Relaxed structures from a DFT study of As on Si's site at the C core of the basal 90° Shockley partial in SiC (P63mc)

They can include metastable forms and reference structures, such as a clean host or a free molecule. Learned potentials proposed many of the starting structures, and made any amorphous part.

The defect in the dipole's cell (AsC448Si447, charge -1), relaxed in r2SCAN:
896
Lattice="19.5527 -20.1928 -1.5565 17.7566 20.1928 1.5522 0 0 12.3107" pbc="T T T"
C 8.895 -5.507 -0.065
C 17.578 -17.965 -0.008
Si 19.37 -17.342 -0.002
C 19.454 -15.448 -0.004
Si 15.939 -14.796 -0.007
Si 21.244 -14.823 -0.003
C 15.971 -12.907 -0.009
C 21.284 -12.919 -0.007
Si 14.206 -12.277 -0.011
Si 19.513 -12.288 -0.008
Si 24.853 -12.305 -0.012
C 14.206 -10.406 -0.013
C 19.522 -10.396 -0.01
C 24.866 -10.393 -0.01
Si 12.43 -9.793 -0.015
Si 17.743 -9.766 -0.011
Si 23.084 -9.753 -0.009
Si 28.434 -9.757 -0.011
C 12.415 -7.924 -0.021
C 17.722 -7.874 -0.013
C 23.077 -7.842 -0.009
C 28.443 -7.827 -0.006
Si 8.886 -7.351 -0.035
Si 14.173 -7.288 -0.015
Si 19.49 -7.241 -0.011
Si 24.858 -7.196 -0.007
Si 30.236 -7.203 -0.014
C 14.136 -5.416 -0.013
C 19.438 -5.351 -0.012
C 24.83 -5.284 -0.003
C 30.261 -5.286 -0.018
Si 10.651 -4.888 -0.036
Si 5.415 -4.811 -0.02
Si 15.875 -4.75 -0.013
Si 21.202 -4.705 -0.011
Si 32.083 -4.688 -0.008
Si 26.619 -4.616 0.032
C 10.684 -3.062 -0.045
C 5.491 -2.926 -0.009
C 15.779 -2.859 -0.007
C 21.087 -2.81 -0.014
C 32.163 -2.783 -0.012
Si 13.986 -2.26 -0.016
Si 3.796 -2.237 0.019
Si 19.265 -2.198 -0.011
Si 24.641 -2.114 0.011
Si 30.375 -2.107 -0.026
C 13.752 -0.37 -0.002
C 19.055 -0.313 -0.009
C 36.009 -0.303 0.001
C 26.564 -2.682 0.092
C 4.064 -0.344 0.082
Si 5.962 0.236 0.135
Si 27.168 0.537 0.371
As 9.21 0.234 1.166
C 8.101 -2.984 1.345
Si 8.044 -4.845 1.446
Si 25.077 0.535 1.402
C 20.229 -17.979 1.54
Si 22.039 -17.361 1.547
C 22.118 -15.463 1.538
C 16.806 -15.433 1.531
Si 18.585 -14.808 1.533
Si 23.919 -14.846 1.533
C 13.326 -12.885 1.529
C 18.624 -12.912 1.531
C 23.953 -12.933 1.529
Si 16.857 -12.282 1.529
Si 22.179 -12.293 1.531
C 11.549 -10.414 1.525
C 16.861 -10.4 1.527
C 22.191 -10.392 1.53
C 27.54 -10.401 1.528
Si 9.773 -9.806 1.524
Si 15.085 -9.779 1.526
Si 20.409 -9.761 1.529
Si 25.76 -9.75 1.529
C 9.766 -7.944 1.512
C 15.066 -7.898 1.523
C 20.393 -7.861 1.528
C 25.763 -7.828 1.532
Si 11.53 -7.325 1.521
Si 16.825 -7.257 1.525
Si 22.168 -7.224 1.529
Si 27.55 -7.185 1.537
C 11.509 -5.467 1.521
C 6.268 -5.445 1.518
C 16.776 -5.373 1.525
C 22.12 -5.329 1.529
C 27.558 -5.265 1.548
Si 13.24 -4.788 1.518
Si 18.527 -4.726 1.527
Si 23.892 -4.674 1.533
Si 29.386 -4.654 1.535
C 2.889 -2.869 1.55
C 13.164 -2.897 1.526
C 18.414 -2.833 1.528
C 23.776 -2.78 1.534
C 29.455 -2.757 1.536
Si 6.385 -2.357 1.532
Si 11.378 -2.322 1.498
Si 16.608 -2.217 1.531
Si 21.938 -2.174 1.529
Si 33.118 -2.173 1.531
C 16.38 -0.332 1.543
C 21.691 -0.292 1.526
C 33.358 -0.28 1.504
Si 19.89 0.328 1.533
Si 35.16 0.336 1.529
Si 29.925 0.395 1.527
C 8.94 2.228 1.513
C 14.373 2.176 1.541
C 19.723 2.221 1.536
Si 10.744 2.775 1.535
Si 16.145 2.818 1.538
Si 21.466 2.865 1.537
Si 31.857 2.893 1.547
C 5.248 4.702 1.547
C 10.691 4.678 1.536
C 16.064 4.711 1.539
C 21.395 4.749 1.543
C 31.921 4.778 1.546
Si 7.054 5.318 1.523
Si 12.469 5.322 1.539
Si 17.834 5.354 1.54
Si 28.425 5.457 1.549
C 7.077 7.24 1.535
C 12.446 7.233 1.542
C 17.797 7.25 1.543
C 23.118 7.282 1.548
C 28.426 7.32 1.543
Si 10.655 7.858 1.541
Si 16.012 7.869 1.543
Si 21.341 7.888 1.545
Si 26.651 7.915 1.548
C 10.659 9.777 1.545
C 16.007 9.765 1.545
C 21.329 9.764 1.545
C 26.644 9.774 1.539
Si 14.23 10.403 1.546
Si 19.559 10.397 1.545
Si 24.869 10.384 1.541
C 24.868 12.249 1.537
C 14.253 12.31 1.55
C 19.573 12.287 1.548
Si 16.043 12.93 1.55
Si 21.351 12.9 1.545
C 21.392 14.781 1.548
Si 27.662 -2.092 1.609
C 11.12 -0.43 1.552
C 1.343 -0.316 1.558
Si 3.156 0.302 1.576
Si 14.545 0.279 1.555
C 3.352 2.196 1.562
C 30.082 2.288 1.56
C 24.909 2.386 1.55
Si 5.183 2.797 1.561
Si 26.661 2.991 1.602
C 26.664 4.845 1.574
Si 23.145 5.404 1.551
C 16.097 14.824 1.553
Si 17.895 15.45 1.554
C 18.005 17.346 1.562
Si 16.258 17.995 1.558
C 28.155 -0.239 1.739
C 6.711 -0.523 1.818
C 8.206 -0.51 2.596
Si 8.805 -2.35 2.92
Si 8.883 -7.33 3.044
C 8.878 -5.469 3.018
Si 10.619 -4.829 3.042
C 10.575 -2.936 3.043
Si 24.683 -2.118 3.043
C 24.41 -0.237 2.999
C 30.819 -0.249 3.017
Si 22.553 0.361 3.045
Si 7.922 2.767 3.032
C 17.573 -17.965 3.071
Si 19.366 -17.341 3.077
C 19.452 -15.448 3.074
Si 15.95 -14.783 3.071
Si 21.241 -14.822 3.075
C 15.977 -12.899 3.069
C 21.282 -12.918 3.071
Si 14.208 -12.279 3.069
Si 19.512 -12.288 3.07
Si 24.853 -12.304 3.067
C 14.207 -10.408 3.065
C 19.521 -10.396 3.068
C 24.866 -10.392 3.069
Si 12.432 -9.796 3.062
Si 17.742 -9.767 3.066
Si 23.084 -9.753 3.069
Si 28.434 -9.756 3.07
C 12.42 -7.93 3.055
C 17.722 -7.876 3.064
C 23.077 -7.842 3.068
C 28.443 -7.826 3.077
Si 14.174 -7.284 3.058
Si 19.49 -7.241 3.066
Si 24.859 -7.197 3.07
Si 30.236 -7.203 3.079
C 14.135 -5.408 3.055
C 19.437 -5.352 3.066
C 24.833 -5.287 3.069
C 30.263 -5.287 3.087
Si 5.417 -4.813 3.07
Si 15.873 -4.747 3.062
Si 21.2 -4.707 3.067
Si 32.089 -4.696 3.078
Si 26.622 -4.619 3.077
C 5.501 -2.939 3.083
C 15.769 -2.854 3.066
C 21.081 -2.815 3.066
C 32.183 -2.801 3.082
C 26.572 -2.687 3.079
Si 3.789 -2.247 3.09
Si 13.972 -2.249 3.068
Si 19.263 -2.199 3.067
Si 30.413 -2.111 3.073
C 13.682 -0.367 3.115
C 3.954 -0.345 3.128
C 19.042 -0.315 3.064
C 35.997 -0.302 3.08
Si 0.501 0.321 3.099
Si 17.237 0.31 3.071
Si 32.563 0.361 3.056
C 6.057 2.145 3.095
C 11.653 2.121 3.087
C 17.067 2.204 3.073
C 22.353 2.247 3.078
C 32.71 2.255 3.08
C 27.525 2.376 3.149
Si 13.445 2.779 3.084
Si 18.821 2.843 3.073
Si 24.069 2.93 3.1
Si 34.485 2.87 3.082
Si 29.276 2.998 3.095
C 7.941 4.678 3.056
C 13.374 4.682 3.079
C 18.739 4.73 3.078
C 24.029 4.801 3.1
C 29.299 4.849 3.084
Si 9.756 5.29 3.073
Si 15.154 5.334 3.08
Si 20.498 5.374 3.081
Si 25.782 5.445 3.107
Si 31.07 5.435 3.084
C 9.758 7.219 3.08
C 15.122 7.239 3.082
C 20.462 7.262 3.083
C 25.769 7.31 3.091
Si 7.977 7.87 3.078
Si 13.333 7.863 3.083
Si 18.683 7.878 3.082
Si 23.994 7.905 3.086
Si 29.31 7.918 3.082
C 13.333 9.77 3.086
C 18.673 9.765 3.083
C 23.984 9.77 3.081
Si 11.554 10.422 3.085
Si 16.9 10.4 3.084
Si 22.214 10.394 3.082
C 11.57 12.347 3.088
C 16.92 12.298 3.087
C 22.222 12.274 3.083
Si 18.703 12.919 3.087
Si 23.998 12.878 3.074
Si 13.368 12.953 3.087
C 18.756 14.808 3.092
C 13.413 14.853 3.089
Si 20.544 15.429 3.09
Si 15.224 15.468 3.091
C 15.328 17.366 3.094
Si 18.914 17.98 3.102
Si 5.742 0.249 3.184
Si 11.789 0.217 3.155
Si 27.875 0.565 3.444
Si 8.297 0.229 4.356
C 8.059 -2.998 4.512
Si 29.969 0.54 4.475
C 8.779 2.096 4.54
C 20.227 -17.978 4.617
Si 22.034 -17.358 4.624
C 22.116 -15.461 4.615
C 16.804 -15.435 4.61
Si 18.584 -14.81 4.613
Si 23.917 -14.844 4.611
C 13.322 -12.892 4.607
C 18.623 -12.913 4.61
C 23.952 -12.932 4.607
Si 16.857 -12.282 4.609
Si 22.178 -12.293 4.609
C 11.549 -10.413 4.601
C 16.861 -10.399 4.606
C 22.191 -10.392 4.608
C 27.54 -10.403 4.606
Si 9.772 -9.804 4.598
Si 15.085 -9.776 4.603
Si 20.41 -9.76 4.607
Si 25.761 -9.75 4.608
C 9.765 -7.941 4.584
C 15.065 -7.894 4.598
C 20.395 -7.859 4.605
C 25.762 -7.826 4.61
Si 11.53 -7.323 4.584
Si 16.825 -7.257 4.601
Si 22.17 -7.221 4.607
Si 27.545 -7.176 4.616
C 6.261 -5.46 4.603
C 11.511 -5.461 4.572
C 16.775 -5.373 4.6
C 22.127 -5.324 4.606
C 27.535 -5.241 4.627
Si 8.025 -4.857 4.563
Si 13.248 -4.798 4.593
Si 18.527 -4.726 4.604
Si 23.904 -4.667 4.606
Si 29.34 -4.603 4.612
C 2.892 -2.865 4.63
C 13.183 -2.918 4.598
C 18.413 -2.834 4.604
C 23.811 -2.765 4.597
C 29.337 -2.629 4.608
Si 11.411 -2.364 4.611
Si 6.375 -2.296 4.629
Si 16.61 -2.218 4.604
Si 21.951 -2.172 4.598
Si 33.129 -2.174 4.613
C 1.345 -0.316 4.649
C 16.401 -0.331 4.609
C 21.693 -0.292 4.574
C 33.359 -0.282 4.611
Si 14.583 0.284 4.619
Si 19.891 0.328 4.592
Si 35.158 0.337 4.623
Si 25.117 0.387 4.598
C 3.358 2.193 4.648
C 14.395 2.18 4.613
C 19.719 2.221 4.61
C 24.956 2.285 4.631
C 30.14 2.39 4.623
Si 10.673 2.684 4.606
Si 5.193 2.794 4.649
Si 16.157 2.823 4.613
Si 21.46 2.866 4.613
Si 31.891 2.936 4.621
C 10.651 4.624 4.615
C 5.249 4.7 4.63
C 16.071 4.714 4.617
C 21.392 4.751 4.619
C 26.661 4.832 4.65
C 31.94 4.807 4.621
Si 7.055 5.317 4.609
Si 12.449 5.296 4.616
Si 17.838 5.356 4.618
Si 23.139 5.417 4.627
Si 28.425 5.447 4.632
C 7.077 7.239 4.617
C 12.435 7.219 4.619
C 17.799 7.252 4.62
C 23.114 7.291 4.624
C 28.425 7.313 4.623
Si 10.652 7.859 4.619
Si 16.014 7.871 4.62
Si 21.339 7.892 4.622
Si 26.651 7.915 4.627
C 10.658 9.778 4.623
C 16.008 9.766 4.623
C 21.329 9.768 4.621
C 26.644 9.774 4.616
Si 14.231 10.406 4.623
Si 19.559 10.398 4.622
Si 24.87 10.389 4.618
C 14.253 12.314 4.626
C 19.574 12.287 4.625
C 24.869 12.258 4.613
Si 16.043 12.932 4.627
Si 21.351 12.901 4.623
C 16.097 14.826 4.63
C 21.393 14.78 4.626
Si 17.895 15.452 4.631
C 18.004 17.35 4.639
Si 16.254 17.995 4.635
Si 27.38 -2.063 4.675
C 6.555 -0.395 4.73
Si 3.159 0.299 4.68
Si 26.667 2.973 4.676
C 11.011 -0.531 4.808
C 26.892 -0.232 4.799
C 9.481 -0.55 5.514
Si 8.974 -2.384 6.005
C 17.577 -17.965 6.148
Si 15.939 -14.796 6.148
C 15.971 -12.907 6.146
C 21.283 -12.919 6.149
Si 14.206 -12.277 6.144
Si 19.513 -12.288 6.148
Si 24.853 -12.307 6.145
C 14.207 -10.407 6.14
C 19.522 -10.396 6.145
C 24.866 -10.394 6.147
Si 12.431 -9.795 6.137
Si 17.743 -9.766 6.143
Si 23.084 -9.754 6.147
Si 28.434 -9.757 6.145
C 12.417 -7.926 6.127
C 17.723 -7.875 6.14
C 23.077 -7.842 6.146
Si 8.884 -7.342 6.124
Si 14.173 -7.286 6.136
Si 19.491 -7.241 6.143
Si 24.859 -7.196 6.149
Si 30.236 -7.203 6.142
C 8.891 -5.494 6.1
C 14.135 -5.411 6.135
C 19.439 -5.351 6.142
C 30.261 -5.286 6.137
Si 10.648 -4.888 6.129
Si 5.417 -4.807 6.144
Si 15.876 -4.75 6.139
Si 21.203 -4.705 6.143
Si 32.083 -4.688 6.147
C 10.661 -3.059 6.128
C 15.78 -2.859 6.142
C 21.089 -2.81 6.139
C 32.163 -2.783 6.143
Si 13.991 -2.257 6.142
Si 19.269 -2.198 6.14
Si 30.376 -2.107 6.129
C 19.06 -0.313 6.141
C 24.232 -0.261 6.102
C 30.641 -0.216 6.082
Si 17.245 0.31 6.148
Si 22.487 0.351 6.125
Si 32.496 0.371 6.129
C 11.688 2.12 6.138
C 22.344 2.246 6.149
Si 7.945 2.737 6.119
Si 13.462 2.791 6.146
C 7.952 4.66 6.141
Si 19.369 -17.342 6.156
C 19.454 -15.449 6.153
Si 21.243 -14.823 6.154
C 28.443 -7.827 6.15
C 24.83 -5.284 6.152
Si 26.619 -4.616 6.188
C 5.494 -2.928 6.154
C 26.564 -2.682 6.248
Si 3.794 -2.238 6.178
Si 24.641 -2.115 6.166
C 13.783 -0.368 6.163
C 4.019 -0.342 6.234
C 36.006 -0.303 6.157
Si 11.979 0.22 6.204
Si 0.494 0.322 6.177
C 6.085 2.153 6.2
C 17.069 2.204 6.153
C 32.698 2.256 6.159
C 27.513 2.353 6.228
Si 18.823 2.841 6.153
Si 24.063 2.934 6.153
Si 29.267 2.946 6.177
Si 34.481 2.867 6.163
C 13.381 4.689 6.153
C 18.74 4.729 6.157
C 24.026 4.802 6.158
C 29.292 4.818 6.17
Si 9.757 5.287 6.152
Si 15.158 5.338 6.154
Si 20.499 5.374 6.159
Si 25.781 5.443 6.181
Si 31.063 5.424 6.162
C 9.758 7.217 6.157
C 15.124 7.241 6.158
C 20.463 7.263 6.16
C 25.769 7.308 6.167
Si 7.977 7.87 6.157
Si 13.334 7.861 6.157
Si 18.683 7.879 6.16
Si 23.994 7.905 6.163
Si 29.309 7.919 6.159
C 13.335 9.768 6.16
C 18.673 9.766 6.161
C 23.985 9.771 6.158
Si 11.557 10.417 6.162
Si 16.9 10.4 6.162
Si 22.213 10.393 6.16
C 11.576 12.335 6.166
C 16.92 12.299 6.165
C 22.22 12.271 6.161
Si 13.371 12.95 6.167
Si 18.703 12.92 6.165
Si 23.995 12.871 6.156
C 13.419 14.849 6.171
C 18.756 14.81 6.169
Si 20.545 15.432 6.169
Si 15.227 15.467 6.17
C 15.334 17.365 6.174
Si 18.915 17.98 6.182
Si 5.879 0.25 6.299
Si 27.168 0.537 6.527
Si 9.393 0.214 7.337
Si 8.05 -4.829 7.632
C 8.119 -2.978 7.579
Si 25.077 0.535 7.558
C 8.979 2.121 7.58
C 20.229 -17.979 7.699
C 22.118 -15.464 7.695
C 16.806 -15.433 7.687
Si 18.584 -14.808 7.689
Si 23.92 -14.849 7.69
C 13.326 -12.886 7.684
C 18.624 -12.913 7.686
C 23.953 -12.935 7.686
Si 16.857 -12.283 7.684
Si 22.179 -12.294 7.687
C 11.551 -10.416 7.679
C 16.862 -10.4 7.681
C 22.191 -10.392 7.686
C 27.541 -10.403 7.683
Si 9.773 -9.809 7.677
Si 15.085 -9.78 7.679
Si 20.409 -9.761 7.685
Si 25.761 -9.751 7.685
C 9.768 -7.95 7.663
C 15.067 -7.9 7.673
C 20.393 -7.861 7.683
C 25.763 -7.828 7.687
Si 11.534 -7.335 7.671
Si 16.826 -7.259 7.678
Si 22.168 -7.224 7.685
Si 27.55 -7.185 7.693
C 11.519 -5.487 7.666
C 6.271 -5.445 7.677
C 16.778 -5.375 7.677
C 22.12 -5.33 7.685
C 27.558 -5.265 7.704
Si 13.244 -4.795 7.674
Si 18.529 -4.727 7.68
Si 23.892 -4.674 7.688
Si 29.385 -4.654 7.691
C 2.885 -2.87 7.705
C 13.183 -2.904 7.677
C 18.421 -2.834 7.679
C 23.776 -2.78 7.69
C 29.455 -2.757 7.691
Si 6.403 -2.354 7.696
Si 11.4 -2.338 7.671
Si 16.619 -2.219 7.681
Si 21.938 -2.174 7.684
Si 33.118 -2.173 7.687
C 11.148 -0.437 7.723
C 1.335 -0.316 7.718
C 16.409 -0.332 7.692
C 21.692 -0.292 7.681
C 33.358 -0.281 7.661
Si 3.142 0.302 7.739
Si 14.593 0.282 7.708
Si 19.891 0.328 7.688
Si 35.16 0.336 7.687
Si 29.925 0.395 7.682
C 3.349 2.196 7.721
C 14.387 2.178 7.693
C 19.723 2.22 7.692
C 30.082 2.288 7.715
C 24.909 2.386 7.706
Si 5.181 2.799 7.719
Si 10.758 2.761 7.672
Si 16.153 2.822 7.693
Si 21.466 2.865 7.692
Si 31.857 2.893 7.702
C 5.246 4.703 7.706
C 10.692 4.668 7.689
C 16.068 4.714 7.694
C 21.395 4.749 7.699
C 26.664 4.845 7.729
C 31.921 4.778 7.701
Si 7.056 5.31 7.682
Si 12.47 5.319 7.694
Si 17.837 5.356 7.695
Si 23.145 5.404 7.706
Si 28.425 5.457 7.704
C 7.077 7.235 7.693
C 12.445 7.231 7.697
C 17.798 7.251 7.698
C 23.118 7.282 7.702
C 28.425 7.32 7.698
Si 10.655 7.856 7.697
Si 16.013 7.87 7.698
Si 21.342 7.889 7.7
Si 26.65 7.916 7.703
C 10.659 9.777 7.701
C 16.008 9.766 7.701
C 21.33 9.766 7.699
C 26.644 9.774 7.692
Si 14.231 10.403 7.701
Si 19.56 10.398 7.7
Si 24.869 10.387 7.696
C 14.253 12.31 7.705
C 19.574 12.288 7.703
C 24.869 12.253 7.693
Si 16.043 12.931 7.705
Si 21.352 12.902 7.701
C 16.097 14.825 7.708
C 21.393 14.781 7.704
Si 17.895 15.45 7.71
C 18.004 17.347 7.717
Si 16.257 17.994 7.713
Si 27.661 -2.092 7.764
Si 26.661 2.991 7.758
C 6.677 -0.498 7.875
C 28.155 -0.239 7.894
C 8.15 -0.45 8.519
C 17.573 -17.964 9.227
Si 19.366 -17.341 9.233
C 19.451 -15.447 9.229
Si 15.949 -14.783 9.226
Si 21.241 -14.822 9.231
C 15.978 -12.899 9.225
C 21.282 -12.919 9.226
Si 14.209 -12.279 9.224
Si 19.511 -12.288 9.226
Si 24.855 -12.309 9.221
C 14.209 -10.409 9.22
C 19.521 -10.396 9.224
C 24.867 -10.395 9.224
Si 12.433 -9.799 9.217
Si 17.742 -9.768 9.222
Si 23.085 -9.754 9.224
Si 28.434 -9.757 9.224
C 12.422 -7.936 9.209
C 17.721 -7.876 9.219
C 23.077 -7.843 9.224
C 28.443 -7.827 9.232
Si 8.886 -7.343 9.197
Si 14.176 -7.291 9.21
Si 19.489 -7.242 9.221
Si 24.859 -7.197 9.225
Si 30.236 -7.203 9.234
C 8.887 -5.498 9.174
C 14.143 -5.42 9.205
C 19.437 -5.353 9.221
C 24.833 -5.287 9.225
C 30.263 -5.287 9.242
Si 10.629 -4.853 9.187
Si 5.416 -4.814 9.224
Si 15.879 -4.751 9.215
Si 21.2 -4.708 9.223
Si 32.089 -4.696 9.233
Si 26.622 -4.619 9.232
C 10.626 -3.008 9.179
C 5.494 -2.938 9.233
C 15.79 -2.859 9.216
C 21.082 -2.816 9.222
C 32.183 -2.801 9.238
C 26.572 -2.687 9.235
Si 14.001 -2.259 9.218
Si 3.789 -2.248 9.244
Si 8.91 -2.204 9.22
Si 19.264 -2.2 9.223
Si 24.682 -2.119 9.199
Si 30.413 -2.111 9.228
C 13.752 -0.37 9.249
C 19.047 -0.316 9.221
C 35.997 -0.302 9.238
C 24.409 -0.237 9.155
C 30.818 -0.249 9.173
Si 17.245 0.309 9.23
Si 22.552 0.36 9.201
Si 32.562 0.36 9.212
C 6.07 2.131 9.241
C 11.673 2.112 9.23
C 17.068 2.203 9.231
C 22.352 2.247 9.234
C 32.709 2.255 9.236
Si 7.951 2.706 9.153
Si 13.453 2.781 9.236
Si 18.821 2.842 9.229
Si 34.485 2.87 9.237
Si 29.276 2.998 9.25
C 7.956 4.641 9.198
C 13.379 4.683 9.233
C 18.74 4.73 9.234
C 29.299 4.849 9.239
Si 9.76 5.279 9.226
Si 15.156 5.335 9.235
Si 20.499 5.374 9.236
Si 31.07 5.435 9.239
C 9.758 7.212 9.234
C 15.123 7.24 9.237
C 20.463 7.262 9.237
C 25.769 7.31 9.246
Si 7.979 7.867 9.232
Si 13.334 7.862 9.238
Si 18.683 7.879 9.237
Si 23.994 7.904 9.241
Si 29.31 7.917 9.237
C 13.333 9.77 9.241
C 18.673 9.765 9.238
C 23.984 9.768 9.235
Si 11.555 10.422 9.24
Si 16.9 10.4 9.24
Si 22.214 10.394 9.238
C 11.57 12.346 9.243
C 16.92 12.298 9.243
C 22.222 12.274 9.238
Si 18.702 12.919 9.243
Si 24 12.88 9.233
Si 13.368 12.953 9.242
C 18.755 14.808 9.247
C 13.413 14.853 9.244
Si 20.543 15.429 9.246
Si 15.224 15.468 9.247
C 15.328 17.366 9.249
C 3.963 -0.349 9.282
Si 5.763 0.232 9.312
Si 11.898 0.195 9.275
Si 0.501 0.321 9.26
C 27.525 2.376 9.304
Si 2.488 2.831 9.261
Si 24.069 2.93 9.255
C 24.029 4.8 9.255
Si 25.781 5.445 9.262
Si 18.912 17.979 9.258
Si 27.875 0.565 9.6
Si 8.351 0.196 10.333
C 8.022 -3.072 10.647
Si 29.969 0.54 10.63
C 9.768 -7.951 10.739
Si 11.532 -7.329 10.741
C 11.521 -5.475 10.728
Si 8.017 -4.889 10.702
Si 13.263 -4.815 10.746
C 13.232 -2.951 10.747
Si 11.47 -2.402 10.722
C 21.692 -0.293 10.731
C 8.808 2.063 10.701
C 20.229 -17.977 10.771
Si 22.039 -17.359 10.777
C 22.118 -15.462 10.768
C 16.804 -15.435 10.766
Si 18.584 -14.81 10.768
Si 23.92 -14.848 10.763
C 13.323 -12.892 10.763
C 18.623 -12.913 10.765
C 23.953 -12.934 10.76
Si 16.857 -12.282 10.764
Si 22.179 -12.294 10.764
C 11.551 -10.415 10.757
C 16.861 -10.4 10.762
C 22.192 -10.392 10.763
C 27.54 -10.404 10.76
Si 9.774 -9.81 10.754
Si 15.085 -9.777 10.759
Si 20.41 -9.76 10.762
Si 25.761 -9.75 10.762
C 15.065 -7.896 10.755
C 20.394 -7.859 10.761
C 25.762 -7.826 10.765
Si 16.824 -7.258 10.758
Si 22.17 -7.221 10.762
Si 27.545 -7.176 10.771
C 6.25 -5.481 10.755
C 16.775 -5.374 10.758
C 22.127 -5.324 10.762
C 27.535 -5.241 10.783
Si 18.527 -4.727 10.76
Si 23.904 -4.667 10.762
Si 29.34 -4.603 10.767
C 2.891 -2.865 10.785
C 18.415 -2.835 10.762
C 23.81 -2.765 10.753
C 29.337 -2.629 10.763
Si 6.388 -2.316 10.767
Si 16.613 -2.22 10.762
Si 21.949 -2.172 10.755
Si 33.129 -2.174 10.769
Si 27.38 -2.063 10.83
C 9.628 -0.961 10.826
C 11.128 -0.578 10.814
C 1.357 -0.316 10.807
C 16.406 -0.334 10.769
C 33.359 -0.282 10.767
Si 3.181 0.297 10.837
Si 14.591 0.281 10.776
Si 19.889 0.327 10.751
Si 35.158 0.337 10.779
Si 25.117 0.387 10.754
C 3.368 2.19 10.803
C 14.392 2.178 10.772
C 19.718 2.22 10.767
C 24.956 2.285 10.787
C 30.14 2.39 10.779
Si 10.685 2.672 10.752
Si 5.208 2.779 10.799
Si 16.155 2.822 10.771
Si 21.459 2.865 10.77
Si 31.891 2.936 10.776
Si 26.667 2.973 10.831
C 10.655 4.618 10.766
C 5.256 4.689 10.784
C 16.07 4.713 10.772
C 21.392 4.751 10.775
C 26.662 4.832 10.805
C 31.94 4.807 10.777
Si 7.065 5.298 10.755
Si 12.45 5.294 10.77
Si 17.838 5.355 10.773
Si 23.139 5.417 10.782
Si 28.425 5.446 10.788
C 7.08 7.228 10.767
C 12.436 7.218 10.774
C 17.799 7.251 10.776
C 23.114 7.29 10.779
C 28.426 7.313 10.779
Si 10.653 7.857 10.773
Si 16.014 7.87 10.776
Si 21.339 7.891 10.777
Si 26.651 7.914 10.782
C 10.659 9.777 10.777
C 16.008 9.766 10.778
C 21.328 9.766 10.775
C 26.645 9.771 10.771
Si 14.231 10.406 10.778
Si 19.559 10.398 10.778
Si 24.869 10.384 10.772
C 24.869 12.249 10.768
C 14.252 12.313 10.781
C 19.572 12.287 10.78
Si 16.043 12.931 10.782
Si 21.35 12.9 10.778
C 16.097 14.826 10.785
C 21.39 14.779 10.781
Si 17.895 15.452 10.787
C 18.003 17.35 10.795
Si 16.254 17.995 10.791
C 6.621 -0.419 10.85
C 26.892 -0.232 10.955
Si 9.021 -2.36 12.006
C 30.641 -0.216 12.237
C 24.232 -0.26 12.257
Si 11.921 0.211 12.315
Si 0.499 0.323 12.331
Si 17.236 0.309 12.311
Si 22.487 0.351 12.281
Si 32.495 0.371 12.284
C 11.665 2.119 12.3
C 17.065 2.203 12.311
C 22.344 2.246 12.304
C 32.697 2.256 12.314
Si 7.951 2.735 12.273
Si 13.448 2.786 12.304
Si 18.821 2.84 12.309
Si 24.063 2.934 12.309
Si 29.267 2.946 12.333
Si 34.481 2.867 12.319
C 7.956 4.659 12.293
C 13.377 4.686 12.309
C 18.739 4.728 12.313
C 24.026 4.802 12.314
C 29.293 4.818 12.325
Si 9.761 5.286 12.303
Si 15.155 5.335 12.309
Si 20.499 5.373 12.315
Si 25.781 5.442 12.336
Si 31.063 5.424 12.317
C 9.759 7.217 12.311
C 15.123 7.239 12.313
C 20.463 7.262 12.316
C 25.769 7.308 12.323
Si 7.978 7.867 12.308
Si 13.334 7.861 12.312
Si 18.683 7.878 12.315
Si 23.994 7.904 12.319
Si 29.31 7.918 12.315
C 13.335 9.768 12.315
C 18.673 9.765 12.317
C 23.984 9.768 12.313
Si 11.557 10.417 12.317
Si 16.9 10.4 12.318
Si 22.211 10.389 12.315
C 11.576 12.335 12.321
C 16.92 12.298 12.32
C 22.214 12.263 12.316
Si 13.371 12.95 12.322
Si 18.703 12.92 12.32
Si 23.989 12.859 12.309
C 13.419 14.849 12.326
C 18.755 14.809 12.324
Si 20.544 15.432 12.324
Si 15.227 15.467 12.326
C 15.334 17.364 12.33
Si 18.916 17.98 12.338
C 6.105 2.139 12.358
C 27.513 2.353 12.383
